Relaxed point defects in Ti6Ni17Ge4Si3 (I4/mmm)

Each is one defect in a periodic cell, named by the atoms that it adds and removes. Nearby atoms may have rearranged, and its site needn't be the most stable one. Unless it was free, the lattice is the bulk crystal's, which may come from another functional.

One Ni vacancy (Ge8Ni33Si6Ti12), relaxed in r2SCAN:
59
Lattice="-8.0239 0 0 0 -8.0239 0 0 0 11.2548" pbc="T T T"
Ni 0 -7.77 0.14
Ti -6.244 -5.864 0.116
Ti -1.78 -5.864 0.116
Ni 0 -1.831 1.298
Ni -5.986 -0.078 1.27
Ni -2.038 -0.078 1.27
Ni -4.012 -6.51 1.548
Ni -6.793 -4.031 1.841
Ni -1.23 -4.031 1.841
Ni -4.012 -1.373 1.851
Ti -4.012 -3.932 2.424
Ti 0 -7.685 2.689
Ge -5.917 -5.963 2.839
Ge -2.107 -5.963 2.839
Ge -6.036 -2.014 2.778
Ge -1.988 -2.014 2.778
Ni 0 -5.265 3.655
Ni -5.355 -8.021 3.762
Ni -2.669 -8.021 3.762
Ni 0 -2.395 3.911
Ni -4.012 -5.899 4.33
Ni -5.975 -3.954 4.317
Ni -2.049 -3.954 4.317
Ni -4.012 -2.049 4.3
Si 0 -0.199 5.153
Si -4.012 -7.963 5.603
Ti -6.351 -6.334 5.607
Ti -1.673 -6.334 5.607
Ni -4.012 -3.977 5.607
Si 0 -3.999 5.579
Ti -6.168 -1.774 5.713
Ti -1.856 -1.774 5.713
Ni -4.012 -5.907 6.943
Ni -5.939 -4.041 6.92
Ni -2.085 -4.041 6.92
Ni -4.012 -2.079 6.957
Ni 0 -5.36 7.395
Ni 0 -2.732 7.474
Ni -5.291 -0.011 7.49
Ni -2.733 -0.011 7.49
Ti 0 -0.019 7.783
Ge -5.978 -6.042 8.416
Ge -2.045 -6.042 8.416
Ge -6.073 -1.979 8.493
Ge -1.95 -1.979 8.493
Ti -4.012 -3.925 8.747
Ni -6.735 -4.027 9.358
Ni -1.288 -4.027 9.358
Ni -4.012 -1.305 9.352
Ni -4.012 -6.488 9.655
Ni 0 -6.158 9.703
Ni -6.127 -8.015 9.969
Ni -1.896 -8.015 9.969
Ni 0 -1.755 10.016
Si -4.012 -4.597 11.206
Si 0 -3.786 11.196
Ti -5.6 -2.447 11.232
Ti -2.424 -2.447 11.232
Si -4.012 -0.115 11.211
